Relaxed surfaces of Ba2MgMoO6 (Fm-3m)

Miller indices refer to the conventional cell with roughly a = 8.1 Å. A slab's termination, or an adsorbate's site, needn't be the most stable one. Unless it was free, the lattice is the bulk crystal's, which may come from another functional.

A (310) slab (16 Ba, 8 Mg, 8 Mo and 48 O atoms), relaxed in r2SCAN:
80
Lattice="8.0982 0 0 0 12.8044 0 0 0 25.9828" pbc="T T F"
O 0 7.382 6.914
O 4.049 12.412 8.073
Mo 0 7.875 8.551
Ba 2.184 1.416 8.667
Ba 5.914 1.416 8.667
O 1.972 7.635 8.66
O 6.126 7.635 8.66
Mg 4.049 7.934 8.721
O 4.049 3.189 9.085
O 0 9.626 9.059
O 0 3.185 9.223
O 4.049 9.784 9.227
Mo 4.049 11.571 9.672
Ba 2.064 5.114 9.795
Ba 6.034 5.114 9.795
O 2.11 11.651 9.814
O 5.988 11.651 9.814
Mg 0 11.512 9.924
O 0 6.839 10.171
O 0 0.743 10.269
O 4.049 0.62 10.508
O 4.049 7.001 10.49
Mo 0 2.568 11.036
O 1.923 2.566 11.077
Mg 4.049 2.608 11.086
O 6.175 2.566 11.077
Ba 2.064 9.052 11.072
Ba 6.034 9.052 11.072
O 0 4.375 11.656
O 4.049 4.6 11.736
O 4.049 10.929 11.654
O 0 10.851 11.818
Ba 2.085 0.001 12.329
Ba 6.013 0.001 12.329
Mg 0 6.376 12.346
O 2.124 6.411 12.298
Mo 4.049 6.41 12.338
O 5.974 6.411 12.298
O 0 1.858 12.822
O 4.049 8.226 12.985
O 0 8.42 12.998
O 4.049 1.983 13.161
Mo 0 10.235 13.645
Mg 4.049 10.27 13.637
Ba 1.964 3.84 13.654
Ba 6.134 3.84 13.654
O 1.925 10.235 13.685
O 6.173 10.235 13.685
O 4.049 5.795 14.165
O 0 12.046 14.246
O 0 5.717 14.329
O 4.049 12.271 14.327
Mg 0 1.233 14.897
O 2.126 1.275 14.906
Mo 4.049 1.273 14.947
O 5.972 1.275 14.906
Ba 1.985 7.594 14.911
Ba 6.113 7.594 14.911
O 0 3.222 15.474
O 0 9.645 15.493
O 4.049 3.098 15.714
O 4.049 9.807 15.812
Mg 4.049 5.134 16.059
O 1.939 4.995 16.169
O 6.159 4.995 16.169
Ba 1.985 11.532 16.188
Ba 6.113 11.532 16.188
Mo 0 5.074 16.311
O 4.049 0.656 16.76
O 0 6.861 16.756
O 0 0.653 16.898
O 4.049 7.02 16.924
Ba 1.865 2.426 17.316
Ba 6.233 2.426 17.316
Mg 0 8.712 17.262
O 2.077 9.011 17.322
O 6.021 9.011 17.322
Mo 4.049 8.771 17.432
O 0 4.233 17.91
O 4.049 9.264 19.069

A (511) slab (28 Ba, 14 Mg, 14 Mo and 84 O atoms), relaxed in r2SCAN:
140
Lattice="11.4526 0 0 -2.8632 14.8774 0 0 0 26.7095" pbc="T T F"
O 2.448 3.969 7.071
O 8.987 4.004 7.052
Mg 5.734 1.646 8.251
O 7.376 2.502 8.449
O 2.869 10.031 8.43
O 8.584 10.067 8.44
Ba -0.011 10.15 8.421
Ba 5.736 10.171 8.424
O 4.095 2.501 8.463
Mo 2.978 4.119 8.685
Mo 8.471 4.13 8.674
O 4.306 5.299 9.014
O 7.142 5.304 9.009
O -0.011 12.614 8.981
O 5.739 12.636 8.97
O 1.503 5.155 9.238
O 9.952 5.155 9.229
Ba 2.862 12.61 9.189
Ba 8.59 12.665 9.196
Mg -0.001 6.514 9.57
Mg 5.726 6.657 9.568
O 5.738 0.383 9.726
Ba 2.849 0.479 9.839
Ba 8.609 0.486 9.834
O -1.46 8.09 9.801
O 1.456 8.082 9.806
O 4.287 8.107 9.813
O 7.165 8.117 9.806
O -0.008 0.496 9.966
Mo 2.856 9.302 10.131
Mo 8.595 9.318 10.139
O 2.717 3.236 10.449
O 8.726 3.251 10.449
Ba -0.004 3.316 10.641
O -1.501 10.666 10.643
O 1.503 10.666 10.633
O 4.227 10.685 10.645
Ba 5.73 3.358 10.711
O 7.225 10.686 10.653
Mg -0.01 12.133 10.981
Mg 5.736 12.146 10.954
Ba 2.838 6.117 11.433
Ba 8.614 6.123 11.428
O -1.51 13.553 11.441
O 1.514 13.577 11.401
O 4.229 13.573 11.417
O -0.002 6.107 11.537
O 5.728 6.085 11.514
O 7.222 13.552 11.456
Mo 2.868 14.85 11.808
Mo 8.587 14.875 11.808
O 4.382 1.317 12.052
O 7.078 1.322 12.053
O 2.877 8.793 12.076
O 8.573 8.794 12.076
O 1.37 1.292 12.187
O 10.078 1.301 12.184
Ba -0.002 8.857 12.173
Ba 5.728 8.862 12.161
Mg 2.833 2.748 12.537
Mg 8.619 2.758 12.532
O 1.361 4.211 12.939
O 4.366 4.212 12.93
O 7.088 4.215 12.932
O 10.089 4.215 12.941
Ba 2.834 11.497 12.919
Ba 8.616 11.542 12.922
O 0.012 11.565 13.042
O 5.717 11.523 13.107
Mo 0 5.51 13.355
Mo 5.726 5.51 13.355
O 2.872 14.375 13.603
O 8.578 14.332 13.668
O 1.364 6.805 13.768
O 4.365 6.806 13.778
O 7.086 6.808 13.78
O 10.092 6.809 13.771
Ba -0.027 14.356 13.788
Ba 5.755 14.4 13.79
Mg 2.834 8.263 14.178
Mg 8.619 8.273 14.173
Ba 0.002 2.163 14.537
Ba 5.724 2.158 14.548
O -1.37 9.729 14.522
O 1.374 9.72 14.525
O 2.879 2.226 14.634
O 8.575 2.227 14.634
O 4.375 9.698 14.657
O 7.07 9.704 14.658
Mo 0.003 11.022 14.901
Mo 5.721 11.047 14.902
O 0.002 4.913 15.172
O 5.725 4.935 15.196
Ba 2.839 4.898 15.281
Ba 8.614 4.903 15.277
O -1.353 12.345 15.268
O 1.368 12.346 15.254
O 4.36 12.324 15.292
O 7.076 12.321 15.308
Mg 8.599 13.764 15.728
Mg 2.854 13.751 15.755
Ba 5.723 7.662 15.998
O 4.228 0.334 16.057
O 7.226 0.335 16.065
O 1.501 0.354 16.067
O 9.95 0.354 16.076
Ba 0.004 7.704 16.068
O 2.727 7.77 16.26
O 8.736 7.784 16.261
Mo 2.857 1.702 16.571
Mo 8.597 1.718 16.578
O 0.008 10.524 16.743
O 1.46 2.931 16.908
O 4.287 2.904 16.903
O 7.166 2.913 16.897
O 9.997 2.938 16.903
Ba 2.843 10.534 16.875
Ba 8.604 10.541 16.871
O 5.715 10.637 16.984
Mg 5.726 4.363 17.142
Mg 0.001 4.506 17.139
O 1.5 5.865 17.48
O 9.949 5.865 17.472
Ba 0 13.233 17.513
Ba 5.727 13.287 17.521
O 4.31 5.716 17.7
O 7.147 5.721 17.695
O 2.851 13.262 17.74
O 8.6 13.284 17.729
Mo 2.982 6.89 18.036
Mo 8.474 6.901 18.024
O 7.357 8.519 18.247
Ba 5.717 0.849 18.286
Ba 0.011 0.87 18.289
O 2.869 0.954 18.269
O 8.583 0.989 18.28
O 4.077 8.519 18.261
Mg 5.718 9.374 18.458
O 9.004 7.051 19.639
O 2.466 7.016 19.657

A (310) slab (16 Ba, 8 Mg, 8 Mo and 48 O atoms), relaxed in r2SCAN with the first 34 atoms held:
80
Lattice="8.0982 0 0 0 12.8044 0 0 0 27.2026" pbc="T T F"
O 4.049 5.671 11.62
O 0 12.195 11.559
O 0 5.853 11.681
O 4.049 12.134 11.741
Ba 2.025 1.28 12.291
Ba 6.074 1.28 12.291
Mo 0 7.683 12.291
O 1.929 7.683 12.291
Mg 4.049 7.683 12.291
O 6.17 7.683 12.291
O 4.049 3.231 12.84
O 0 9.512 12.9
O 0 3.171 13.022
O 4.049 9.694 12.961
Ba 2.025 5.122 13.571
Ba 6.074 5.122 13.571
Mg 0 11.524 13.571
O 2.121 11.524 13.571
Mo 4.049 11.524 13.571
O 5.978 11.524 13.571
O 0 7.073 14.12
O 4.049 0.549 14.181
O 0 0.731 14.242
O 4.049 7.012 14.302
Mo 0 2.561 14.851
O 1.929 2.561 14.851
Mg 4.049 2.561 14.851
O 6.17 2.561 14.851
Ba 2.025 8.963 14.851
Ba 6.074 8.963 14.851
O 4.049 10.914 15.401
O 0 4.391 15.461
O 4.049 4.573 15.522
O 0 10.853 15.583
O 0 0.832 8.036
Ba 1.832 2.663 8.646
Ba 6.266 2.663 8.646
O 0 4.442 9.002
O 4.049 4.507 9.194
O 0 11.02 9.164
Mo 0 12.73 9.62
O 2.031 0.017 9.701
O 6.067 0.017 9.701
Ba 2.052 6.456 9.821
Ba 6.047 6.456 9.821
Mg 4.049 0.167 9.985
O 4.049 2.07 10.287
O 4.049 8.275 10.282
O 0 1.869 10.436
O 0 8.222 10.469
Ba 2.007 10.183 10.949
Ba 6.092 10.183 10.949
Mg 0 3.871 11.005
O 2.129 3.876 11.027
Mo 4.049 3.9 11.013
O 5.969 3.876 11.027
Mg 0 6.542 16.015
O 2.088 6.376 16.124
O 6.01 6.376 16.124
Ba 2.056 12.802 16.174
Ba 6.043 12.802 16.174
Mo 4.049 6.497 16.261
O 0 1.982 16.719
O 4.049 8.284 16.711
O 0 8.432 16.839
O 4.049 2.016 16.955
Ba 2.15 3.867 17.283
Ba 5.948 3.867 17.283
Mo 0 10.244 17.275
O 1.876 10.218 17.444
Mg 4.049 10.186 17.384
O 6.222 10.218 17.444
O 4.049 5.66 17.865
O 0 11.98 18.04
O 4.049 12.118 18.156
Mg 0 1.041 18.501
O 2.13 1.401 18.58
O 5.968 1.401 18.58
Mo 4.049 1.022 18.738
O 4.049 1.248 20.42

A (210) slab (12 Ba, 6 Mg, 6 Mo and 36 O atoms), relaxed in r2SCAN:
60
Lattice="8.0982 0 0 -4.0491 9.0541 0 0 0 26.6649" pbc="T T F"
O 0.042 5.182 7.156
Ba 1.873 8.446 8.063
O 4.296 1.13 8.848
Mo -0.043 5.536 8.84
O 2.039 5.598 8.807
O -1.948 5.347 8.929
O -0.11 0.964 8.964
Mg 4.054 5.613 9.093
Ba 2.17 2.544 9.5
O -0.009 7.238 9.516
O 4.075 7.413 9.738
Ba 6.059 2.707 9.813
O 0.146 4.336 10.249
Mo 0.053 0.058 10.576
Mg 4.038 0.074 10.564
O 1.934 0.098 10.675
O 4.016 4.454 10.681
O 2.12 9.002 10.677
O -0.027 1.736 11.529
Ba 2.058 6.375 11.533
O 4.051 1.901 11.648
Ba -2.062 6.414 11.576
O 4.079 8.164 12.35
Mg 0.02 3.582 12.436
O 2.124 3.625 12.426
O 5.975 3.679 12.385
Mo 4.026 3.61 12.461
O -0.032 8.059 12.475
Ba 6.118 0.889 13.31
O 4.034 5.356 13.332
O 0.015 5.509 13.333
Ba 1.98 0.922 13.355
O 4.081 2.805 14.19
O 1.925 7.24 14.239
Mo 0.023 7.255 14.204
Mg 4.029 7.283 14.229
O -0.03 2.701 14.315
O -1.926 7.186 14.28
O -0.001 8.964 15.017
O 0.027 0.075 15.136
Ba -1.987 4.451 15.089
Ba 1.991 4.49 15.132
O 6.164 1.713 15.99
O 1.929 1.863 15.988
O 0.034 6.411 15.984
Mg 4.06 1.736 16.101
Mo -0.053 1.753 16.089
O 3.903 6.529 16.416
O -0.026 3.452 16.927
Ba -2.01 8.158 16.852
O 4.058 3.626 17.149
Ba 1.879 8.321 17.165
Mg -0.005 5.251 17.572
O 0.11 0.847 17.7
O -2.101 5.518 17.736
O 3.802 0.681 17.817
Mo 4.092 5.329 17.825
O 2.01 5.266 17.858
Ba 2.176 2.419 18.602
O 4.007 5.683 19.509
